Relaxed structures: Fd-3m Y2Ti2O7(110) on F-43m InAs(110)

1 cell of Y2Ti2O7(110) on 3 of InAs(110), with [1-10] along [1-1-2]; the film is strained by +4.6% and +4.6% in the plane and −2.8% along its normal. The learned potential PET-MAD placed the film on the substrate, for up to three pairs of terminations. DFT then relaxed up to 6 Å on each side of the interface, with the rest of the substrate held and the rest of the film rigid, and the same atoms of each slab alone.

The interface (33 As, 33 In, 84 O, 24 Ti and 24 Y atoms), relaxed in r2SCAN+rVV10:
198
Lattice="4.3047 6.0877 0 -8.6093 6.0877 0 0 0 57.6" pbc="T T F"
As -2.147 1.722 6.565
As -6.452 7.81 6.565
As -2.147 7.81 6.565
In 0.003 0.433 7.298
In -4.302 6.521 7.298
In 0.003 6.521 7.298
In -2.143 3.034 8.877
In -6.447 9.122 8.877
In -2.143 9.122 8.877
As -4.296 4.554 8.999
As 0.009 4.554 8.999
As -4.296 10.642 8.999
As -2.148 1.553 11.092
As -6.453 7.641 11.092
As -2.148 7.641 11.092
In 0.003 0.021 11.151
In -4.301 6.109 11.151
In 0.003 6.109 11.151
In -2.152 3.044 13.269
In 2.152 3.044 13.269
As -4.305 4.566 13.269
As 0 4.566 13.269
In -2.152 9.132 13.269
As -4.305 10.653 13.269
In 0 0 15.421
As -2.152 1.522 15.421
In -4.305 6.088 15.421
In 0 6.088 15.421
As -6.457 7.61 15.421
As -2.152 7.61 15.421
In -2.152 3.044 17.573
In 2.152 3.044 17.573
As -4.305 4.566 17.573
As 0 4.566 17.573
In -2.152 9.132 17.573
As -4.305 10.653 17.573
In 0 0 19.726
As -2.152 1.522 19.726
In -4.305 6.088 19.726
In 0 6.088 19.726
As -6.457 7.61 19.726
As -2.152 7.61 19.726
In -2.152 3.044 21.878
In 2.152 3.044 21.878
As -4.305 4.566 21.878
As 0 4.566 21.878
In -2.152 9.132 21.878
As -4.305 10.653 21.878
In -8.573 6.095 24.003
In -4.323 6.107 24.018
In -0.011 6.114 23.971
As 2.164 7.587 23.989
As -2.154 7.632 24.054
As -6.455 7.666 24.112
In -2.101 2.999 26.139
As -0.02 4.595 26.084
As -4.275 10.566 26.094
As -4.274 4.521 26.16
In -2.118 9.05 26.301
In 2.115 3.063 26.375
In 0.098 0.144 27.981
In -4.14 6.403 27.952
In -0.158 6.156 28.207
As -2.091 1.631 28.355
As -6.36 7.641 28.605
As -2.109 7.86 28.665
O 1.045 4.434 28.986
O -4.614 11.28 29.878
Y -0.197 2.949 30.241
O -1.206 4.938 30.227
Ti 2.175 5.183 30.151
O 1.427 6.546 31.08
O 1.898 3.984 31.507
O 0.683 1.392 31.74
O -5.517 5.714 31.713
Y -3.411 11.232 31.744
O -1.801 2.875 31.879
Ti -1.36 5.533 31.888
O -0.978 7.309 31.897
Y -5.709 8.041 31.936
O -3.787 9.07 31.931
Ti 0.931 8.017 32.11
O -2.853 5.734 32.989
O -4.437 3.258 33.112
O -0.172 4.806 33.12
Ti -4.7 5.211 33.3
Y -2.386 8.324 33.333
Ti 1.787 4.871 33.44
Y -0.543 1.751 33.504
O 3.607 5.517 33.476
O 1.521 7.225 33.615
O -2.337 10.731 33.824
O 2.075 3.109 33.859
O -4.977 7.069 33.883
O -1.424 2.969 35.238
O -4.143 4.713 35.2
O 1.198 5.246 35.183
O -7.636 7.041 35.197
O -1.345 7.444 35.204
Y -1.14 5.178 35.264
Ti -5.568 8.218 35.285
Y 0.657 8.569 35.277
O -3.987 9.199 35.281
Ti -3.451 11.239 35.253
O 2.017 3.124 36.641
O -2.306 10.723 36.626
O 3.74 5.577 36.653
O -4.853 7.095 36.655
Y -0.33 2.056 36.938
Ti 1.915 5.098 36.929
Y -2.532 8.121 36.946
Ti -4.62 5.121 36.981
O -0.165 4.615 37.261
O -2.724 5.58 37.256
O 1.599 7.102 37.263
O -0.127 9.204 37.279
Ti -1.318 5.148 38.648
O 0.77 1.271 38.684
O -1.809 3.066 38.693
O 2.439 4.623 38.69
O -5.321 5.543 38.696
O -1.046 7.099 38.682
Y -5.745 8.186 38.696
Ti 0.8 8.18 38.668
O -3.618 8.941 38.682
Y -3.553 11.189 38.683
O -0.154 4.635 40.089
O -2.717 5.577 40.115
O 1.604 7.095 40.117
O -0.135 9.211 40.103
Y -0.38 2.033 40.408
Ti -4.542 5.098 40.392
Ti 1.837 5.121 40.444
Y -2.482 8.144 40.4
O 2.026 3.116 40.742
O 3.733 5.58 40.719
O -4.859 7.102 40.725
O -2.317 10.703 40.723
O -1.466 2.853 42.144
Y -1.401 5.101 42.146
O -7.503 7.099 42.144
O -1.382 7.358 42.146
Ti -5.657 8.18 42.13
Ti -3.47 11.236 42.111
O -4.018 4.623 42.152
O 1.136 5.544 42.158
Y 0.712 8.186 42.158
O -3.961 9.154 42.155
O 2.017 3.124 43.565
O 3.74 5.577 43.577
O -4.853 7.095 43.58
O -2.306 10.723 43.551
Y -0.33 2.056 43.862
Ti -4.62 5.121 43.906
Ti 1.915 5.098 43.854
Y -2.532 8.121 43.87
O -0.165 4.615 44.185
O -2.724 5.58 44.181
O 1.599 7.102 44.187
O -0.127 9.204 44.204
O -1.865 3.147 45.537
O -3.685 9.018 45.538
Y -3.44 11.239 45.474
Ti -1.288 5.217 45.561
O -5.393 5.443 45.592
O -1.166 7.139 45.585
Ti 0.934 8.23 45.561
O 0.709 1.312 45.705
O 2.397 4.682 45.679
Y -5.888 8.528 45.683
O -0.176 4.808 47.016
O -2.747 5.54 47
O -0.123 9.191 46.993
O 1.636 7.119 47.069
Ti -4.513 5 47.163
Y -2.513 8.163 47.215
O -4.851 7.115 47.479
O -2.352 10.587 47.544
Y -0.341 1.778 47.739
Ti 1.659 5.261 47.692
O 1.895 3.144 47.905
O 3.561 5.569 48.127
Ti -5.685 7.896 48.889
O -1.617 2.971 49.017
O -4.119 4.648 48.971
Y -1.473 5.153 48.991
O -7.299 6.862 48.969
O -4.054 9.142 49.022
Ti -3.353 11.033 48.988
O -1.585 7.499 49.055
Y 0.635 8.278 49.051
O 0.787 5.809 49.202
O -4.98 7.16 50.465
O -2.358 10.593 50.483
Y -2.926 8.095 50.613
Ti -4.499 4.95 50.691
O -2.821 5.776 50.95
O -4.333 3.214 51.053

The strained slab of Fd-3m Y2Ti2O7(110) alone (84 O, 24 Ti and 24 Y atoms), relaxed in r2SCAN+rVV10:
132
Lattice="4.3047 6.0877 0 -8.6093 6.0877 0 0 0 34.56" pbc="T T F"
O 3.718 5.408 6.646
O 1.785 3.115 6.763
Ti 2.034 4.984 7.019
Y -0.399 2.437 7.073
O -0.244 4.667 7.248
O 1.68 7.092 7.245
O -5.647 5.796 8.52
O 0.59 1.356 8.64
O -1.784 3.103 8.68
O 2.453 4.692 8.735
Ti 0.941 7.931 8.712
Y -5.787 8.153 8.716
O -3.768 8.998 8.683
Y -3.704 11.195 8.651
Ti -1.166 5.084 8.802
O -0.749 6.953 8.751
O -4.503 3.245 9.565
O -2.789 5.594 9.788
Ti -4.781 5.163 10.008
Y -2.223 8.204 9.972
O -0.146 4.576 10.206
O 1.689 7.132 10.161
Y -0.425 1.954 10.455
Ti 1.938 4.969 10.538
O -2.304 10.625 10.625
O 2.058 3.118 10.698
O 3.773 5.542 10.711
O -5.01 7.032 10.691
O -4.044 4.645 12.014
Y -1.812 5.069 12.027
O -1.438 7.353 11.984
O -1.554 2.833 12.144
O 1.234 5.618 12.111
O -7.541 7.171 12.105
Ti -5.805 7.968 12.118
Ti -3.521 10.921 12.088
Y 0.719 7.983 12.249
O -4.012 9.176 12.165
O 2.036 3.095 13.503
O 3.759 5.548 13.515
O -4.834 7.066 13.518
O -2.287 10.694 13.489
Y -0.31 2.027 13.8
Ti -4.601 5.092 13.844
Ti 1.934 5.069 13.792
Y -2.513 8.092 13.808
O -0.146 4.586 14.123
O -2.705 5.551 14.119
O 1.618 7.073 14.125
O -0.108 9.175 14.142
O 0.79 1.241 15.547
Ti -1.299 5.119 15.511
O -1.027 7.07 15.544
Ti 0.819 8.151 15.531
O -3.599 8.912 15.545
Y -3.534 11.16 15.546
O -1.79 3.037 15.556
O 2.458 4.594 15.552
O -5.302 5.514 15.559
Y -5.726 8.156 15.558
O -0.135 4.606 16.951
O -2.698 5.548 16.977
O 1.623 7.066 16.98
O -0.116 9.182 16.965
Y -0.361 2.004 17.271
Ti -4.523 5.069 17.254
Ti 1.856 5.092 17.306
Y -2.463 8.115 17.262
O 2.045 3.087 17.604
O 3.752 5.551 17.581
O -4.839 7.072 17.588
O -2.298 10.674 17.586
O -1.447 2.824 19.007
O -3.998 4.594 19.015
Y -1.382 5.072 19.008
O 1.155 5.514 19.021
O -7.484 7.07 19.006
O -1.363 7.329 19.009
Ti -5.638 8.151 18.993
Y 0.731 8.157 19.021
O -3.942 9.125 19.018
Ti -3.451 11.207 18.973
O 2.036 3.095 20.428
O 3.759 5.548 20.44
O -4.834 7.066 20.442
O -2.287 10.694 20.413
Y -0.31 2.027 20.724
Ti 1.934 5.069 20.716
Y -2.513 8.092 20.733
Ti -4.601 5.092 20.768
O -0.146 4.586 21.048
O -2.705 5.551 21.043
O 1.618 7.073 21.05
O -0.108 9.175 21.066
Y -3.421 11.21 22.336
O -1.846 3.118 22.399
Ti -1.269 5.188 22.423
O -1.147 7.11 22.448
Ti 0.954 8.201 22.423
O -3.666 8.989 22.401
O 2.416 4.653 22.541
O -5.373 5.414 22.455
Y -5.869 8.499 22.546
O 0.728 1.283 22.568
O -0.157 4.778 23.878
O -2.728 5.511 23.863
O 1.655 7.09 23.932
O -0.104 9.162 23.856
Ti -4.494 4.971 24.025
Y -2.493 8.134 24.078
O -4.832 7.086 24.341
O -2.333 10.558 24.406
Y -0.322 1.749 24.601
Ti 1.679 5.232 24.554
O 1.915 3.115 24.767
O 3.58 5.54 24.99
O -4.1 4.619 25.833
O -7.28 6.833 25.832
Ti -5.666 7.867 25.751
O -1.598 2.942 25.88
Y -1.454 5.124 25.853
O -1.566 7.469 25.917
Y 0.654 8.249 25.913
O -4.035 9.113 25.884
Ti -3.334 11.004 25.851
O 0.806 5.78 26.064
O -4.961 7.131 27.327
O -2.338 10.564 27.346
Y -2.907 8.066 27.475
Ti -4.48 4.921 27.553
O -2.801 5.747 27.813
O -4.314 3.185 27.916
